Computed properties of Y2Sc2Si3 (P-6m2)

The formula and the starting structure were drawn at random, so another structure may well be more stable.

How was it computed?
Structure relaxed by PBEsol in a DFT program. Relaxed separately: the machine-learned potential PET-OMat-S and r2SCAN.

Computing times, on virtual CPUs of a shared Intel Xeon (Granite Rapids) server
Method | k-points | One run
PBEsol | 10×10×5 | 58 s on 1 CPU
r2SCAN | 10×10×5 | 35 s on 1 CPU
PET-OMat-S | n/a | under 1 s on 1 CPU
One run is the wall time to compute the 7-atom cell from scratch, at fixed geometry with those k-points, plus any analysis of its bands, orbitals and charges, which differs between methods.

The density of states is a broadened average over interpolated bands, and can be 20% or more from the value at the Fermi level itself. The orbitals' densities at the program's own Fermi level add up to more than the PBEsol density of states. Two such values in three are over 10% too low, and some by half.

Where are the atoms?
data_Y2Sc2Si3
_symmetry_space_group_name_H-M 'P-6m2'
_symmetry_Int_Tables_number 187
_cell_length_a 4.714
_cell_length_b 4.714
_cell_length_c 8.941
_cell_angle_alpha 90
_cell_angle_beta 90
_cell_angle_gamma 120
loop_
_atom_site_label
_atom_site_fract_x
_atom_site_fract_y
_atom_site_fract_z
Si1 0.3333 0.6667 0.1395
Si2 0.6667 0.3333 0.5
Sc1 0.6667 0.3333 0.2147
Y1 0 0 0
Y2 0.3333 0.6667 0.5

What does the calculation predict?
Property | PBEsol | PET-OMat-S | r2SCAN
Formation energy (eV/atom) | −0.408 | −0.391 | −0.472
Volume per atom (Å³) | 24.58 | 25.49 | 25.44
Bulk modulus (GPa) | 66 | 61 | 65
Density of states at E_F (states/eV per atom) | 0.46 | n/a | 0.46
Shear modulus (GPa) | 23 | 22 | 26
Highest phonon at Γ (cm⁻¹) | 366 | 362 | 358

It has no band gap in PBEsol, and the states at the Fermi level are mainly Sc d and Y d.

What is known of its stability?
At 0 K, PBEsol finds no imaginary vibration at the zone centre.